Relaxed surfaces of YMo4Ge2 (Pnnm)

Miller indices refer to the conventional cell with roughly a = 7.3 Å, b = 7.7 Å, c = 4.3 Å. A slab's termination, or an adsorbate's site, needn't be the most stable one. Unless it was free, the lattice is the bulk crystal's, which may come from another functional.

A (110) slab (8 Ge, 16 Mo and 4 Y atoms), relaxed in RPBE with the first 18 atoms held:
28
Lattice="4.4486 0 0 0 10.7723 0 0 0 25.1394" pbc="T T F"
Mo 2.224 1.838 6.946
Ge 2.224 4.509 6.877
Mo 2.224 7.365 6.854
Ge 2.224 9.985 7.347
Mo 0 2.984 7.608
Mo 0 5.76 7.722
Mo 0 8.36 7.895
Mo 0 0.494 8.265
Mo 2.224 6.34 8.999
Mo 2.224 1.444 9.349
Ge 0 7.069 10.18
Y 0 3.907 10.542
Y 2.224 9.293 10.542
Ge 0 0.745 10.904
Mo 2.224 6.371 11.735
Mo 2.224 1.472 12.077
Mo 0 7.439 12.744
Ge 2.224 3.961 12.795
Mo 0 10.12 13.107
Mo 0 2.331 13.298
Mo 0 4.991 13.687
Ge 2.224 8.49 13.66
Mo 2.224 0.225 14.26
Mo 2.224 6.083 14.711
Ge 0 0.851 15.527
Y 2.224 3.126 15.639
Y 0 8.399 15.673
Ge 0 5.437 16.226

A (110) slab (8 Ge, 16 Mo and 4 Y atoms), relaxed in RPBE with the first 18 atoms held:
28
Lattice="4.4486 0 0 0 10.7723 0 0 0 25.1394" pbc="T T F"
Ge 0 5.432 6.418
Y 2.224 3.134 6.997
Y 0 8.393 6.959
Ge 0 0.88 7.101
Mo 2.224 6.085 7.931
Mo 2.224 0.236 8.362
Mo 0 4.996 8.958
Ge 2.224 8.497 8.976
Mo 0 2.324 9.366
Mo 0 10.137 9.494
Ge 2.224 3.961 9.845
Mo 0 7.439 9.895
Mo 2.224 1.472 10.563
Mo 2.224 6.371 10.904
Ge 0 0.745 11.735
Y 0 3.907 12.097
Y 2.224 9.293 12.097
Ge 0 7.069 12.46
Mo 2.224 1.483 13.383
Mo 2.224 6.343 13.641
Mo 0 0.507 14.399
Mo 0 8.373 14.739
Mo 0 5.773 14.921
Mo 0 3.005 15.07
Ge 2.224 10.008 15.306
Mo 2.224 1.869 15.759
Ge 2.224 4.536 15.787
Mo 2.224 7.388 15.78

A (110) slab with N added as an adsorbate (16 Ge, 32 Mo, 1 N and 8 Y atoms), relaxed in RPBE with the first 36 atoms held:
57
Lattice="8.8972 0 0 0 10.7723 0 0 0 25.1394" pbc="T T F"
Mo 2.224 1.838 6.946
Mo 6.673 1.838 6.946
Ge 2.224 4.509 6.877
Ge 6.673 4.509 6.877
Mo 2.224 7.365 6.854
Mo 6.673 7.365 6.854
Ge 2.224 9.985 7.347
Ge 6.673 9.985 7.347
Mo 0 2.984 7.608
Mo 4.449 2.984 7.608
Mo 0 5.76 7.722
Mo 4.449 5.76 7.722
Mo 0 8.36 7.895
Mo 4.449 8.36 7.895
Mo 0 0.494 8.265
Mo 4.449 0.494 8.265
Mo 2.224 6.34 8.999
Mo 6.673 6.34 8.999
Mo 2.224 1.444 9.349
Mo 6.673 1.444 9.349
Ge 0 7.069 10.18
Ge 4.449 7.069 10.18
Y 0 3.907 10.542
Y 4.449 3.907 10.542
Y 2.224 9.293 10.542
Y 6.673 9.293 10.542
Ge 0 0.745 10.904
Ge 4.449 0.745 10.904
Mo 2.224 6.371 11.735
Mo 6.673 6.371 11.735
Mo 2.224 1.472 12.077
Mo 6.673 1.472 12.077
Mo 0 7.439 12.744
Mo 4.449 7.439 12.744
Ge 2.224 3.961 12.795
Ge 6.673 3.961 12.795
Mo 4.453 10.122 13.121
Mo 8.893 10.122 13.121
Mo 0.004 2.342 13.3
Mo 4.444 2.342 13.3
Ge 2.224 8.578 13.429
Mo 4.454 4.999 13.68
Mo 8.892 4.999 13.68
Ge 6.673 8.465 13.75
Mo 6.673 0.222 14.268
Mo 2.224 0.262 14.256
Mo 2.224 6.191 14.675
Mo 6.673 6.044 14.793
Ge 0.011 0.852 15.528
Ge 4.438 0.852 15.528
Y 6.673 3.044 15.642
Y 2.224 3.201 15.668
Y 0.184 8.39 15.777
Y 4.264 8.39 15.777
N 2.224 7.518 16.06
Ge 4.614 5.223 16.263
Ge 8.731 5.223 16.263

A (110) slab with N added as an adsorbate (16 Ge, 32 Mo, 1 N and 8 Y atoms), relaxed in RPBE with the first 36 atoms held:
57
Lattice="8.8972 0 0 0 10.7723 0 0 0 25.1394" pbc="T T F"
Ge 0 5.432 6.418
Ge 4.449 5.432 6.418
Y 2.224 3.134 6.997
Y 6.673 3.134 6.997
Y 0 8.393 6.959
Y 4.449 8.393 6.959
Ge 0 0.88 7.101
Ge 4.449 0.88 7.101
Mo 2.224 6.085 7.931
Mo 6.673 6.085 7.931
Mo 2.224 0.236 8.362
Mo 6.673 0.236 8.362
Mo 0 4.996 8.958
Mo 4.449 4.996 8.958
Ge 2.224 8.497 8.976
Ge 6.673 8.497 8.976
Mo 0 2.324 9.366
Mo 4.449 2.324 9.366
Mo 0 10.137 9.494
Mo 4.449 10.137 9.494
Ge 2.224 3.961 9.845
Ge 6.673 3.961 9.845
Mo 0 7.439 9.895
Mo 4.449 7.439 9.895
Mo 2.224 1.472 10.563
Mo 6.673 1.472 10.563
Mo 2.224 6.371 10.904
Mo 6.673 6.371 10.904
Ge 0 0.745 11.735
Ge 4.449 0.745 11.735
Y 0 3.907 12.097
Y 4.449 3.907 12.097
Y 2.224 9.293 12.097
Y 6.673 9.293 12.097
Ge 0 7.069 12.46
Ge 4.449 7.069 12.46
Mo 2.23 1.442 13.367
Mo 6.668 1.442 13.367
Mo 2.21 6.421 13.717
Mo 6.687 6.421 13.717
Mo 0 0.278 14.396
Mo 4.449 0.316 14.39
Ge 2.23 3.968 14.506
Ge 6.667 3.968 14.506
Mo 0 8.394 14.698
Mo 4.449 8.208 14.832
Mo 0 5.525 14.889
Mo 4.449 5.666 14.925
Mo 0 2.707 15.049
Mo 4.449 2.721 15.043
Ge 2.262 9.806 15.251
Ge 6.636 9.806 15.251
Mo 2.223 1.623 15.827
Mo 6.675 1.623 15.827
Mo 2.078 7.291 15.957
Mo 6.82 7.291 15.957
N 0 6.963 16.239

A (110) slab (16 Ge, 32 Mo and 8 Y atoms), relaxed in RPBE with the first 36 atoms held:
56
Lattice="8.8972 0 0 0 10.7723 0 0 0 25.1394" pbc="T T F"
Ge 0 5.432 6.418
Ge 4.449 5.432 6.418
Y 2.224 3.134 6.997
Y 6.673 3.134 6.997
Y 0 8.393 6.959
Y 4.449 8.393 6.959
Ge 0 0.88 7.101
Ge 4.449 0.88 7.101
Mo 2.224 6.085 7.931
Mo 6.673 6.085 7.931
Mo 2.224 0.236 8.362
Mo 6.673 0.236 8.362
Mo 0 4.996 8.958
Mo 4.449 4.996 8.958
Ge 2.224 8.497 8.976
Ge 6.673 8.497 8.976
Mo 0 2.324 9.366
Mo 4.449 2.324 9.366
Mo 0 10.137 9.494
Mo 4.449 10.137 9.494
Ge 2.224 3.961 9.845
Ge 6.673 3.961 9.845
Mo 0 7.439 9.895
Mo 4.449 7.439 9.895
Mo 2.224 1.472 10.563
Mo 6.673 1.472 10.563
Mo 2.224 6.371 10.904
Mo 6.673 6.371 10.904
Ge 0 0.745 11.735
Ge 4.449 0.745 11.735
Y 0 3.907 12.097
Y 4.449 3.907 12.097
Y 2.224 9.293 12.097
Y 6.673 9.293 12.097
Ge 0 7.069 12.46
Ge 4.449 7.069 12.46
Mo 2.224 1.481 13.382
Mo 6.673 1.481 13.382
Mo 2.225 6.348 13.638
Mo 6.673 6.348 13.638
Mo 0 0.511 14.404
Mo 4.449 0.51 14.403
Mo 0 8.369 14.743
Mo 4.449 8.367 14.744
Mo 0 5.769 14.919
Mo 4.449 5.766 14.919
Mo 0 3.006 15.07
Mo 4.449 3.005 15.07
Ge 2.225 10.004 15.3
Ge 6.672 10.004 15.3
Mo 2.224 1.866 15.76
Mo 6.673 1.866 15.76
Ge 2.224 4.535 15.787
Ge 6.673 4.535 15.787
Mo 2.222 7.383 15.785
Mo 6.675 7.383 15.785
